Relaxed point defects in ZnSnCu2O4 (P2/c)

Each is one defect in a periodic cell, named by the atoms that it adds and removes. Nearby atoms may have rearranged, and its site needn't be the most stable one. Unless it was free, the lattice is the bulk crystal's, which may come from another functional.

One interstitial H atom (Cu24HO48Sn12Zn12, charge +1), loosely relaxed in r2SCAN:
97
Lattice="7.685 6.3184 -5.1721 7.685 -6.3184 -5.1721 -10.48 0 -5.196" pbc="T T T"
Zn 4.357 0.729 -14.408
O 3.191 -0.793 -13.741
Zn 3.259 -0.824 -11.766
O 4.985 0.76 -11.822
Cu 0.6 -2.488 -11.65
Zn 9.747 -0.723 -11.652
Cu 0.604 0.904 -11.667
Cu 6.837 0.933 -11.722
Cu 0.625 3.895 -11.663
Sn 3.622 2.358 -11.612
O 2.349 -2.47 -11.088
O 2.359 0.846 -11.118
O 8.536 0.852 -11.105
O 2.376 3.922 -11.09
H 4.915 0.279 -10.942
O 4.125 -0.778 -9.695
O -1.936 -3.952 -9.62
O 4.131 -3.865 -9.64
O -1.907 -0.837 -9.624
O 10.164 -0.813 -9.613
O -1.928 2.433 -9.64
O 4.103 2.449 -9.601
O -1.96 5.552 -9.595
Cu 5.885 -3.879 -9.074
Sn -3.16 -2.336 -9.065
Sn 2.873 -2.297 -9.067
Sn 8.887 -2.304 -9.076
Cu 5.86 -0.882 -9.057
Cu -0.157 -0.849 -9.078
Cu 11.914 -0.837 -9.099
Zn -3.204 0.722 -9.081
Zn 8.901 0.751 -9.063
Cu -0.176 2.445 -9.077
Sn -3.182 4.005 -9.072
Cu -0.176 -3.925 -9.033
Zn 2.846 0.759 -9.035
Cu 5.867 2.504 -9.043
Sn 2.835 4.038 -9.044
Cu -0.206 5.547 -9.035
O -4.412 -3.988 -8.478
O 1.594 -3.861 -8.499
O 7.639 -3.89 -8.515
O -4.459 -0.875 -8.507
O 1.596 -0.809 -8.528
O 7.61 -0.82 -8.509
O -4.475 2.443 -8.521
O 1.577 2.443 -8.512
O 7.634 2.44 -8.514
O 1.555 5.525 -8.513
O 3.338 -5.483 -7.069
O -2.733 0.812 -7.054
O -2.724 -2.488 -7.03
O 3.352 -2.388 -7.047
O 9.347 -2.411 -7.037
O 3.315 0.842 -7.02
O 9.345 0.832 -7.031
O -2.787 3.921 -7.039
O 3.301 3.911 -7.023
O 9.351 3.901 -7.021
Cu 5.09 -5.466 -6.582
Sn 2.111 -3.975 -6.474
Sn 8.118 -4.003 -6.492
Cu -0.961 -2.49 -6.474
Cu 5.099 -2.424 -6.472
Zn -4.009 -0.731 -6.479
Zn 2.045 -0.722 -6.469
Zn 8.084 -0.734 -6.469
Cu -0.984 0.844 -6.492
Cu -7.031 0.856 -6.5
Cu 5.06 0.863 -6.455
Sn -4 2.302 -6.496
Sn 2.027 2.329 -6.473
Sn 8.071 2.32 -6.477
Cu -1.024 3.895 -6.478
Cu 5.063 3.889 -6.465
O 6.823 -5.499 -6.013
O 6.841 -2.451 -5.887
O 0.8 -2.424 -5.928
O -5.285 0.829 -5.939
O 0.763 0.826 -5.932
O 6.811 0.823 -5.905
O 0.742 3.904 -5.933
O 6.823 3.909 -5.903
O -3.561 -0.815 -4.451
O 2.537 -3.871 -4.43
O 2.521 -0.818 -4.432
O 2.49 2.447 -4.448
Sn 1.237 -2.305 -3.893
Cu 4.271 -0.884 -3.877
Cu -1.807 -0.85 -3.895
Zn 1.231 0.74 -3.897
Zn -4.854 0.76 -3.908
Cu 4.251 2.464 -3.898
Cu 4.281 -3.915 -3.827
O -0.049 -0.821 -3.359
O 1.702 0.821 -1.856
Zn 0.429 -0.745 -1.325

One interstitial H atom (Cu24HO48Sn12Zn12, charge -1), loosely relaxed in r2SCAN:
97
Lattice="7.685 6.3184 -5.1721 7.685 -6.3184 -5.1721 -10.48 0 -5.196" pbc="T T T"
Zn 4.472 0.735 -14.25
O 3.189 -0.824 -13.692
O 4.909 0.817 -12.201
Cu 6.729 0.828 -11.753
Cu 0.637 -2.424 -11.654
Zn 3.648 -0.737 -11.659
Zn 9.723 -0.733 -11.651
Sn 3.647 2.303 -11.659
Cu 0.635 3.889 -11.65
Cu 0.617 0.834 -11.648
O 2.394 -2.425 -11.101
O 2.362 0.819 -11.092
O 8.472 0.826 -11.055
O 2.393 3.894 -11.1
O -1.959 -3.877 -9.643
O 4.134 -3.897 -9.63
O -1.924 -0.819 -9.626
O 4.123 -0.815 -9.618
O 10.181 -0.83 -9.608
O -1.932 2.423 -9.633
O 4.118 2.42 -9.621
O -1.958 5.481 -9.647
Cu 5.89 -3.894 -9.08
Sn -3.209 -2.311 -9.082
Sn 2.86 -2.311 -9.059
Sn 8.903 -2.31 -9.059
Cu 11.925 -0.853 -9.05
Cu -0.177 -0.844 -9.076
Cu 5.874 -0.84 -9.071
Zn -3.197 0.738 -9.073
Zn 2.836 0.738 -9.066
Zn 8.912 0.741 -9.054
Cu -0.179 2.433 -9.07
Cu 5.877 2.431 -9.075
Sn -3.215 4.007 -9.079
Sn 2.865 4.006 -9.061
Cu -0.194 -4.076 -9.018
Cu -0.191 5.623 -9.035
O -4.487 -3.889 -8.522
O 1.612 -3.871 -8.51
O 7.639 -3.893 -8.503
O -4.48 -0.816 -8.524
O 1.567 -0.821 -8.515
O 7.621 -0.822 -8.513
O -4.477 2.42 -8.52
O 1.573 2.427 -8.509
O 7.626 2.435 -8.502
O 1.602 5.478 -8.518
H -0.419 -5.541 -8.224
O 3.322 -5.497 -7.024
O -2.755 -2.431 -7.04
O 3.305 -2.406 -7.012
O 9.365 -2.42 -7.027
O -2.742 0.819 -7.038
O 3.306 0.823 -7.028
O 9.354 0.817 -7.024
O -2.753 3.888 -7.043
O 3.305 3.884 -7.017
O 9.364 3.891 -7.023
Cu 5.065 -5.47 -6.477
Sn 2.039 -4.006 -6.477
Sn 8.083 -3.997 -6.464
Cu -1.003 -2.428 -6.47
Cu 5.056 -2.393 -6.458
Zn -4.019 -0.741 -6.486
Zn 2.026 -0.737 -6.478
Zn 8.081 -0.739 -6.47
Cu -7.052 0.844 -6.478
Cu -0.993 0.838 -6.478
Cu 5.055 0.849 -6.463
Sn -4.022 2.309 -6.485
Sn 2.026 2.313 -6.477
Sn 8.088 2.313 -6.471
Cu -1.003 3.871 -6.471
Cu 5.054 3.859 -6.458
O 6.808 -5.495 -5.926
O 0.755 -2.423 -5.915
O 6.813 -2.4 -5.928
O -5.3 0.82 -5.93
O 0.757 0.82 -5.918
O 6.809 0.823 -5.915
O 0.754 3.891 -5.918
O 6.811 3.877 -5.923
O -3.541 -0.818 -4.456
O 2.491 -3.878 -4.434
O 2.498 -0.816 -4.435
O 2.489 2.423 -4.442
Cu 4.243 -3.872 -3.881
Sn 1.219 -2.307 -3.883
Cu -1.794 -0.83 -3.907
Cu 4.251 -0.834 -3.889
Zn -4.826 0.737 -3.886
Zn 1.231 0.743 -3.877
Cu 4.249 2.422 -3.893
O -0.052 -0.814 -3.332
O 1.68 0.826 -1.839
Zn 0.393 -0.739 -1.295

One interstitial H atom (Cu64HO128Sn32Zn32, atomic moments summing to 0.9 μB), loosely relaxed in r2SCAN:
257
Lattice="-1.165 0 -15.5482 7.685 -12.6369 -5.1721 -7.685 -12.6369 5.1721" pbc="T T T"
Zn 6.087 -11.901 -19.435
O 4.825 -13.467 -18.872
O 4.832 -10.208 -18.867
Cu 2.271 -18.103 -16.842
Cu 2.27 -15.078 -16.838
Zn 5.287 -13.374 -16.836
Cu 2.263 -11.787 -16.834
Sn 5.29 -10.326 -16.836
Cu 2.27 -8.757 -16.836
O 4.027 -15.065 -16.277
O 4.01 -11.815 -16.277
O 4.027 -8.744 -16.276
O -0.321 -22.841 -14.822
O -0.291 -19.78 -14.801
O -0.301 -16.529 -14.81
O -0.295 -13.461 -14.802
O 5.76 -13.462 -14.795
O -0.301 -10.21 -14.809
O -0.294 -7.143 -14.803
O -0.298 -3.892 -14.81
Sn -1.576 -21.271 -14.256
Cu 1.459 -19.81 -14.251
Zn -1.57 -18.218 -14.252
Sn -1.572 -14.95 -14.253
Zn -1.572 -11.901 -14.253
Sn -1.572 -8.632 -14.252
Zn -1.571 -5.584 -14.253
Sn -1.579 -2.316 -14.254
Cu 1.455 -16.513 -14.249
Sn 4.483 -14.952 -14.244
Cu 1.456 -13.489 -14.249
Zn 4.483 -11.901 -14.243
Cu 1.456 -10.197 -14.248
Cu 1.456 -7.17 -14.249
O -2.847 -19.777 -13.702
O -2.844 -16.529 -13.697
O 3.211 -16.53 -13.688
O -2.849 -13.461 -13.703
O 3.207 -13.462 -13.695
O -2.843 -10.211 -13.695
O 3.213 -10.21 -13.688
O -2.849 -7.143 -13.702
O 3.206 -7.143 -13.695
O -2.843 -3.898 -13.697
O -1.134 -24.454 -12.212
O -1.112 -21.386 -12.219
O -1.108 -18.134 -12.213
O -1.116 -15.066 -12.22
O 4.94 -15.064 -12.212
O -1.111 -11.815 -12.214
O 4.945 -11.814 -12.204
O -1.117 -8.744 -12.219
O -1.11 -5.496 -12.213
O -1.114 -2.43 -12.22
Zn -2.385 -19.694 -11.664
Cu -5.414 -18.107 -11.668
Cu 0.641 -18.104 -11.657
Sn -2.387 -16.646 -11.666
Sn 3.668 -16.643 -11.656
Cu -5.411 -15.082 -11.67
Cu 0.641 -15.078 -11.659
Zn -2.388 -13.375 -11.664
Zn 3.668 -13.375 -11.655
Cu -5.415 -11.782 -11.663
Cu 0.64 -11.787 -11.661
Sn -2.387 -10.324 -11.662
Sn 3.668 -10.324 -11.655
Cu -5.417 -8.76 -11.661
Cu 0.641 -8.758 -11.66
Zn -2.388 -7.056 -11.663
Cu 0.64 -5.47 -11.659
Sn -2.387 -4.007 -11.664
Cu 0.639 -21.381 -11.648
Cu 0.636 -2.456 -11.646
O -3.664 -18.134 -11.113
O 2.391 -18.132 -11.104
O -3.657 -15.066 -11.107
O 2.397 -15.065 -11.098
O -3.665 -11.814 -11.108
O 2.391 -11.814 -11.107
O -3.66 -8.746 -11.104
O 2.397 -8.745 -11.099
O -3.665 -5.496 -11.113
O 2.39 -5.497 -11.106
O -1.931 -22.848 -9.629
O -1.923 -19.78 -9.624
O -1.93 -16.533 -9.632
O 4.126 -16.53 -9.623
O -8.002 -13.469 -9.647
O -1.915 -13.461 -9.629
O 4.132 -13.461 -9.617
O -1.921 -10.212 -9.634
O 4.125 -10.21 -9.623
O -1.925 -7.139 -9.623
O -1.93 -3.891 -9.631
Cu -0.177 -22.83 -9.066
Sn -3.201 -21.267 -9.071
Cu -0.173 -19.806 -9.069
Zn -3.202 -18.222 -9.074
Zn 2.854 -18.218 -9.064
Cu -6.228 -16.524 -9.081
Cu -0.173 -16.518 -9.071
Sn -3.194 -14.953 -9.073
Sn 2.855 -14.951 -9.065
Cu -0.167 -13.489 -9.074
Cu 5.882 -13.489 -9.063
Zn -3.186 -11.9 -9.063
Zn 2.854 -11.901 -9.068
Cu -0.168 -10.197 -9.072
Sn -3.196 -8.633 -9.067
Sn 2.854 -8.631 -9.066
Cu -0.174 -7.168 -9.07
Zn -3.203 -5.58 -9.073
Zn 2.854 -5.582 -9.065
Cu -0.175 -3.881 -9.068
Cu -0.176 -0.852 -9.069
Cu -6.244 -13.35 -9.037
Cu -6.243 -10.369 -9.032
O 1.576 -19.777 -8.513
O -4.475 -16.53 -8.517
O 1.582 -16.53 -8.509
O -4.457 -13.471 -8.522
O 1.58 -13.461 -8.516
O -4.448 -10.201 -8.511
O 1.586 -10.211 -8.509
O -4.48 -7.142 -8.522
O 1.576 -7.141 -8.516
O 1.582 -3.893 -8.509
H -6.476 -11.86 -8.237
O -2.745 -21.382 -7.039
O -2.741 -18.133 -7.036
O 3.316 -18.133 -7.023
O -2.744 -15.069 -7.035
O 3.308 -15.065 -7.032
O -2.725 -11.817 -7.026
O 3.31 -11.815 -7.029
O -2.739 -8.737 -7.028
O 3.307 -8.743 -7.034
O -2.74 -5.495 -7.034
Cu -7.008 -11.799 -6.601
Cu -0.99 -24.423 -6.477
Cu -0.989 -21.394 -6.477
Zn -4.017 -19.693 -6.484
Zn 2.038 -19.693 -6.473
Cu -0.99 -18.105 -6.48
Sn -4.019 -16.645 -6.484
Sn 2.038 -16.644 -6.475
Cu -0.988 -15.082 -6.476
Cu 5.063 -15.083 -6.474
Zn -4.006 -13.371 -6.479
Zn 2.038 -13.376 -6.476
Cu -0.979 -11.788 -6.474
Cu 5.058 -11.787 -6.48
Sn -4.003 -10.327 -6.479
Sn 2.039 -10.323 -6.475
Cu -0.983 -8.753 -6.474
Cu 5.062 -8.753 -6.475
Zn -4.017 -7.054 -6.482
Zn 2.039 -7.055 -6.475
Cu -0.989 -5.468 -6.48
Sn 2.038 -4.006 -6.476
Cu -0.989 -2.441 -6.478
O 0.767 -21.381 -5.917
O 0.76 -18.133 -5.925
O -5.29 -15.065 -5.926
O 0.768 -15.066 -5.918
O -5.277 -11.811 -5.903
O 0.768 -11.815 -5.922
O 6.805 -11.818 -5.928
O -5.287 -8.748 -5.924
O 0.772 -8.743 -5.917
O 0.761 -5.495 -5.926
O 0.767 -2.427 -5.918
O -3.563 -16.53 -4.451
O -3.553 -19.778 -4.444
O 2.501 -19.778 -4.434
O 2.493 -16.531 -4.441
O -3.552 -13.467 -4.438
O 2.496 -13.461 -4.436
O -3.556 -10.203 -4.442
O 2.491 -10.211 -4.441
O -3.556 -7.141 -4.441
O 2.502 -7.141 -4.434
Cu -1.803 -22.833 -3.891
Sn 1.226 -21.268 -3.885
Cu -1.803 -19.807 -3.889
Zn 1.223 -18.219 -3.885
Cu -1.807 -16.517 -3.889
Cu 4.25 -16.519 -3.881
Sn -4.833 -14.95 -3.892
Sn 1.221 -14.951 -3.885
Cu -1.803 -13.493 -3.885
Cu 4.243 -13.493 -3.88
Zn -4.824 -11.9 -3.887
Zn 1.222 -11.901 -3.883
Cu -1.801 -10.192 -3.883
Cu 4.244 -10.194 -3.881
Sn -4.833 -8.631 -3.89
Sn 1.224 -8.63 -3.884
Cu -1.805 -7.168 -3.888
Cu 4.252 -7.168 -3.88
Zn 1.224 -5.582 -3.886
Cu -1.803 -3.879 -3.89
O -0.046 -22.847 -3.331
O -0.052 -19.779 -3.335
O -0.05 -16.531 -3.327
O -6.112 -13.461 -3.344
O -0.054 -13.462 -3.332
O -6.108 -10.208 -3.333
O -0.046 -10.21 -3.326
O -0.054 -7.141 -3.335
O -0.046 -3.892 -3.329
O -0.052 -0.824 -3.336
O 1.679 -21.382 -1.851
O -4.369 -18.132 -1.853
O -4.378 -15.062 -1.859
O 1.678 -15.064 -1.851
O -4.372 -11.814 -1.851
O -4.378 -8.746 -1.857
O 1.685 -18.132 -1.844
O 1.681 -11.815 -1.844
O 1.679 -8.745 -1.85
O 1.686 -5.498 -1.845
Sn 0.399 -22.96 -1.296
Zn 0.409 -19.691 -1.295
Cu -2.619 -18.105 -1.297
Sn 0.407 -16.643 -1.294
Cu -2.621 -15.077 -1.299
Zn -5.649 -13.374 -1.302
Zn 0.406 -13.375 -1.293
Cu -2.621 -11.786 -1.298
Sn -5.649 -10.324 -1.301
Sn 0.407 -10.324 -1.294
Cu -2.621 -8.758 -1.297
Zn 0.408 -7.057 -1.294
Cu -2.618 -5.469 -1.298
Sn 0.41 -4.008 -1.297
O -6.925 -11.814 -0.752
O -0.869 -21.372 -0.745
O -0.869 -18.133 -0.742
O -0.864 -15.064 -0.737
O -0.871 -11.814 -0.743
O -0.864 -8.746 -0.737
O -0.867 -5.497 -0.744
O -0.867 -2.437 -0.743
O -5.191 -16.529 0.73
O -5.183 -13.46 0.738
O -5.19 -10.212 0.732
Cu -3.434 -16.517 1.289
Sn -6.46 -14.95 1.287
Cu -3.433 -13.489 1.29
Zn -6.46 -11.9 1.29
Cu -3.434 -10.197 1.29
Cu -3.433 -7.169 1.289
O -6.002 -15.065 3.32
O -5.999 -11.812 3.332
Zn -7.287 -13.376 3.874
